Relaxed structures: Pm-3n Nb3Sn(111) on P63/mmc Ru(0001)

1 cell of Nb3Sn(111) on 7 of Ru(0001), with [10-1] along [5-4-10]; the film is strained by −4.6% and −4.6% in the plane and +4.8% along its normal. The learned potential PET-MAD placed the film on the substrate, for up to three pairs of terminations. DFT then relaxed up to 6 Å on each side of the interface, with the rest of the substrate held and the rest of the film rigid, and the same atoms of each slab alone.

The interface (24 Nb, 42 Ru and 8 Sn atoms), relaxed in r2SCAN+rVV10:
74
Lattice="-1.3496 7.0126 0 -5.3983 -4.6751 0 0 0 38.4" pbc="T T F"
Ru -5.397 -3.118 7.024
Ru -4.048 -0.78 7.024
Ru -1.349 -0.78 7.024
Ru -5.397 1.557 7.024
Ru -2.698 1.557 7.024
Ru -4.048 3.895 7.024
Ru -1.349 3.895 7.024
Ru -5.398 -1.558 9.076
Ru -2.699 -1.558 9.076
Ru -4.049 0.779 9.076
Ru -1.349 0.78 9.076
Ru -5.398 3.117 9.076
Ru -2.699 3.117 9.076
Ru -1.349 5.455 9.076
Ru -5.399 -3.118 11.227
Ru -4.049 -0.78 11.227
Ru -1.35 -0.78 11.227
Ru -5.399 1.557 11.227
Ru -2.7 1.557 11.227
Ru -4.049 3.895 11.227
Ru -1.35 3.895 11.227
Ru -5.402 -1.56 13.356
Ru -2.707 -1.557 13.356
Ru -4.046 0.785 13.367
Ru -1.35 0.779 13.355
Ru -5.399 3.105 13.366
Ru -2.714 3.118 13.368
Ru -1.355 5.449 13.357
Ru -5.405 -3.076 15.456
Ru -4.085 -0.808 15.457
Ru -1.352 -0.779 15.454
Ru -5.409 1.54 15.502
Ru -2.685 1.559 15.501
Ru -4.063 3.909 15.501
Ru -1.312 3.875 15.46
Ru -2.73 -1.456 17.572
Ru -4.056 0.721 17.566
Ru -1.254 0.753 17.57
Ru -5.451 3.15 17.565
Ru -2.656 3.14 17.562
Ru -1.432 5.378 17.57
Ru -5.407 -1.556 18.415
Nb -5.412 1.371 19.577
Nb -2.525 1.657 19.586
Nb -4.222 4.006 19.585
Sn -1.354 -0.774 20.203
Nb -5.092 -3.204 20.924
Nb -4.131 -0.46 20.9
Nb -1.594 3.68 20.917
Sn -4.056 2.342 21.936
Nb -2.673 -1.886 22.6
Nb -1.661 0.919 22.603
Nb -6.485 0.98 22.603
Sn -5.404 -1.552 23.413
Nb -3.722 0.629 24.239
Nb -5.711 2.909 24.242
Nb -2.737 3.49 24.245
Sn -1.36 -0.775 25.019
Nb -3.769 -2.122 25.817
Nb -5.736 0.148 25.818
Nb -1.321 1.985 25.817
Sn -4.058 2.341 26.613
Nb -5.431 -4.327 27.431
Nb -2.997 -0.191 27.431
Nb -2.398 4.528 27.433
Sn -5.41 -1.557 28.131
Nb -5.34 1.143 29.023
Nb -2.384 1.829 29.021
Nb -4.454 4.052 29.023
Sn -1.357 -0.775 29.796
Nb -5.178 -3.21 30.511
Nb -4.09 -0.526 30.505
Nb -1.562 3.746 30.508
Sn -4.062 2.34 31.432

The strained slab of Pm-3n Nb3Sn(111) alone (24 Nb and 8 Sn atoms), relaxed in r2SCAN+rVV10:
32
Lattice="-1.3496 7.0126 0 -5.3983 -4.6751 0 0 0 25.6" pbc="T T F"
Nb -5.364 1.399 6.862
Nb -2.59 1.681 6.854
Nb -4.222 3.946 6.856
Sn -1.361 -0.775 7.409
Nb -5.021 -3.262 8.295
Nb -4.115 -0.359 8.303
Nb -1.688 3.644 8.303
Sn -4.057 2.347 9.223
Nb -1.71 0.92 9.846
Nb -6.458 1.018 9.846
Nb -2.658 -1.924 9.852
Sn -5.409 -1.554 10.692
Nb -3.719 0.621 11.511
Nb -5.723 2.906 11.518
Nb -2.732 3.499 11.52
Sn -1.361 -0.776 12.291
Nb -3.77 -2.122 13.089
Nb -5.737 0.147 13.089
Nb -1.322 1.985 13.088
Sn -4.059 2.341 13.885
Nb -5.432 -4.327 14.703
Nb -2.999 -0.191 14.703
Nb -2.399 4.527 14.704
Sn -5.411 -1.557 15.402
Nb -5.342 1.143 16.294
Nb -2.385 1.828 16.293
Nb -4.455 4.052 16.294
Sn -1.359 -0.775 17.068
Nb -5.179 -3.21 17.783
Nb -4.092 -0.526 17.777
Nb -1.564 3.746 17.779
Sn -4.064 2.34 18.704

The interface (24 Nb, 42 Ru and 8 Sn atoms), relaxed in r2SCAN+rVV10:
74
Lattice="-1.3496 7.0126 0 -5.3983 -4.6751 0 0 0 38.4" pbc="T T F"
Ru -5.397 -3.118 7.258
Ru -4.048 -0.78 7.258
Ru -1.349 -0.78 7.258
Ru -5.397 1.557 7.258
Ru -2.698 1.557 7.258
Ru -4.048 3.895 7.258
Ru -1.349 3.895 7.258
Ru -5.398 -1.558 9.31
Ru -2.699 -1.558 9.31
Ru -4.049 0.779 9.31
Ru -1.349 0.78 9.31
Ru -5.398 3.117 9.31
Ru -2.699 3.117 9.31
Ru -1.349 5.455 9.31
Ru -5.399 -3.118 11.461
Ru -4.049 -0.78 11.461
Ru -1.35 -0.78 11.461
Ru -5.399 1.557 11.461
Ru -2.7 1.557 11.461
Ru -4.049 3.895 11.461
Ru -1.35 3.895 11.461
Ru -5.394 -1.557 13.595
Ru -2.703 -1.558 13.604
Ru -4.063 0.782 13.598
Ru -1.357 0.773 13.596
Ru -5.399 3.107 13.597
Ru -2.706 3.123 13.598
Ru -1.346 5.463 13.6
Ru -5.384 -3.133 15.686
Ru -4.027 -0.755 15.726
Ru -1.342 -0.81 15.726
Ru -2.724 1.553 15.691
Ru -4.081 3.905 15.724
Ru -1.34 3.919 15.686
Ru -5.399 1.559 15.766
Ru -5.38 -1.538 17.721
Ru -1.34 0.757 17.718
Ru -2.723 3.127 17.719
Ru -2.696 -1.558 17.906
Ru -4.043 0.809 17.896
Ru -5.421 3.112 17.887
Ru -1.33 5.438 17.891
Sn -1.355 2.332 19.821
Nb -4.263 -0.816 20.068
Nb -1.284 -0.593 20.065
Nb -3.928 3.726 20.07
Sn -5.41 1.553 21.087
Nb -5.08 -2.872 21.981
Nb -2.659 1.146 21.974
Nb -1.74 4.052 21.975
Sn -2.709 -1.562 22.609
Nb -5.062 -0.171 23.474
Nb -0.329 -0.216 23.472
Nb -4.085 2.713 23.47
Sn -1.359 2.335 24.311
Nb -4.012 -2.708 25.07
Nb -3.051 0.143 25.068
Nb -2.412 4.894 25.07
Sn -5.408 1.555 25.895
Nb -5.433 -1.192 26.661
Nb -1.026 0.612 26.658
Nb -3.016 2.906 26.657
Sn -2.707 -1.563 27.475
Nb -4.352 -3.759 28.332
Nb -3.79 0.958 28.33
Nb -1.332 5.126 28.336
Sn -1.361 2.332 28.914
Nb -4.393 -1.045 29.881
Nb -1.416 -0.365 29.882
Nb -3.665 3.737 29.882
Sn -5.403 1.555 30.817
Nb -5.254 -2.919 31.289
Nb -2.609 1.32 31.293
Nb -1.606 3.927 31.289

The strained slab of Pm-3n Nb3Sn(111) alone (24 Nb and 8 Sn atoms), relaxed in r2SCAN+rVV10:
32
Lattice="-1.3496 7.0126 0 -5.3983 -4.6751 0 0 0 25.6" pbc="T T F"
Sn -1.36 2.343 6.944
Nb -4.235 -0.91 7.792
Nb -1.376 -0.556 7.801
Nb -3.856 3.819 7.787
Sn -5.403 1.563 8.502
Nb -5.065 -2.842 9.304
Nb -2.648 1.128 9.301
Nb -1.765 4.056 9.302
Sn -2.71 -1.558 10.191
Nb -5.074 -0.151 10.87
Nb -0.315 -0.211 10.87
Nb -4.084 2.706 10.874
Sn -1.357 2.339 11.703
Nb -4.027 -2.722 12.512
Nb -3.054 0.161 12.514
Nb -2.388 4.896 12.514
Sn -5.404 1.558 13.306
Nb -5.43 -1.189 14.073
Nb -1.022 0.615 14.07
Nb -3.013 2.909 14.068
Sn -2.704 -1.56 14.887
Nb -4.349 -3.756 15.744
Nb -3.787 0.962 15.741
Nb -1.328 5.129 15.748
Sn -1.358 2.335 16.326
Nb -4.39 -1.042 17.292
Nb -1.413 -0.362 17.293
Nb -3.662 3.74 17.294
Sn -5.4 1.558 18.228
Nb -5.251 -2.916 18.701
Nb -2.606 1.323 18.704
Nb -1.603 3.93 18.7
